Relaxed surfaces of CuRhO2 (R-3m)

Miller indices refer to the conventional cell with roughly a = 3.1 Å, c = 17.1 Å. A slab's termination, or an adsorbate's site, needn't be the most stable one. Unless it was free, the lattice is the bulk crystal's, which may come from another functional.

A (01-12) slab (6 Cu, 12 O and 6 Rh atoms), relaxed in r2SCAN+U:
24
Lattice="3.0801 0 0 0 5.9836 0 0 0 28.1724" pbc="T T F"
O 0 2.671 7.279
Rh 1.54 1.502 7.746
Cu 0 4.375 7.929
O 0 0.207 8.274
O 1.54 1.859 9.699
Cu 1.54 3.679 10.115
Rh 0 0.644 10.258
O 1.54 5.406 10.803
O 0 1.054 12.28
Rh 1.54 5.806 12.813
Cu 0 2.801 12.87
O 0 4.578 13.364
O 1.54 0.255 14.808
Cu 1.54 2.031 15.302
Rh 0 5.01 15.36
O 1.54 3.778 15.892
O 0 5.41 17.369
Rh 1.54 4.188 17.914
Cu 0 1.153 18.057
O 0 2.973 18.474
O 1.54 4.625 19.899
Cu 1.54 0.457 20.243
Rh 0 3.33 20.426
O 1.54 2.162 20.893

A (11-20) slab (7 Cu, 14 O and 7 Rh atoms), relaxed in r2SCAN+U:
28
Lattice="5.3349 0 0 1.7783 5.7132 0 0 0 23.5804" pbc="T T F"
Rh 3.557 2.857 7.248
O 5.274 1.811 7.275
O 1.839 3.903 7.275
Cu 0 0 7.49
Cu 2.667 0 8.686
O 2.643 1.861 8.71
Rh 0.889 2.857 8.68
O 4.47 3.853 8.71
Cu 0 0 10.238
O 5.326 1.843 10.26
Rh 3.557 2.857 10.258
O 1.787 3.871 10.26
Cu 2.667 0 11.79
O 2.667 1.852 11.79
Rh 0.889 2.857 11.79
O 4.446 3.861 11.79
Cu 0 0 13.343
O 5.326 1.843 13.32
Rh 3.557 2.857 13.323
O 1.787 3.871 13.32
Cu 2.667 0 14.894
O 2.643 1.861 14.871
Rh 0.889 2.857 14.9
O 4.47 3.853 14.871
Cu 0 0 16.09
O 5.274 1.811 16.306
Rh 3.557 2.857 16.333
O 1.839 3.903 16.306

A (11-23) slab (14 Cu, 28 O and 14 Rh atoms), relaxed in r2SCAN+U:
56
Lattice="5.9836 0 0 1.5855 10.5514 0 0 0 24.7489" pbc="T T F"
O 4.614 6.695 7.446
Rh 4.667 8.733 7.405
O 3.236 0.132 7.52
Cu 6.154 5.943 8.047
Cu 4.949 0.062 8.186
O 1.829 5.309 8.439
O 2.33 10.442 8.547
Rh 2.148 1.341 8.649
Rh 3.091 6.833 8.66
O 3.384 2.907 8.945
O 4.187 8.379 9.254
Cu 5.1 2.685 9.515
Cu 5.956 8.115 9.749
O 0.943 2.577 9.851
Rh 2.244 4.145 10.028
O 1.76 7.813 9.975
Rh 2.88 9.491 10.196
O 2.518 0.535 10.413
O 3.49 5.755 10.365
Cu 4.328 0.348 10.824
Cu 5.288 5.541 10.786
O 1.053 5.23 11.335
O 0.071 0.039 11.396
Rh 1.345 1.623 11.644
Rh 2.265 6.836 11.635
O 2.642 3.176 11.83
O 3.411 8.517 11.941
Cu 4.398 2.936 12.374
Cu 5.191 8.211 12.374
O 6.971 7.906 12.808
O 6.154 2.695 12.919
Rh 1.468 4.248 13.105
Rh 2.133 9.587 13.114
O 1.76 0.641 13.413
O 2.742 5.832 13.353
Cu 4.468 5.523 13.925
Cu 3.509 0.33 13.963
O 6.278 5.336 14.336
O 5.306 0.117 14.384
Rh 1.518 6.932 14.553
Rh 0.569 1.727 14.721
O 2.638 8.609 14.774
O 1.87 3.294 14.898
Cu 4.426 8.308 15
Cu 3.696 3.186 15.234
O 6.195 8.044 15.495
O 5.412 2.965 15.804
Rh 6.648 4.53 16.1
Rh 7.291 9.59 16.089
O 2.068 5.98 16.202
O 0.984 0.562 16.31
Cu 3.847 5.809 16.563
Cu 4.227 10.48 16.702
O 5.56 5.74 17.229
Rh 5.714 7.69 17.344
O 5.768 9.728 17.303
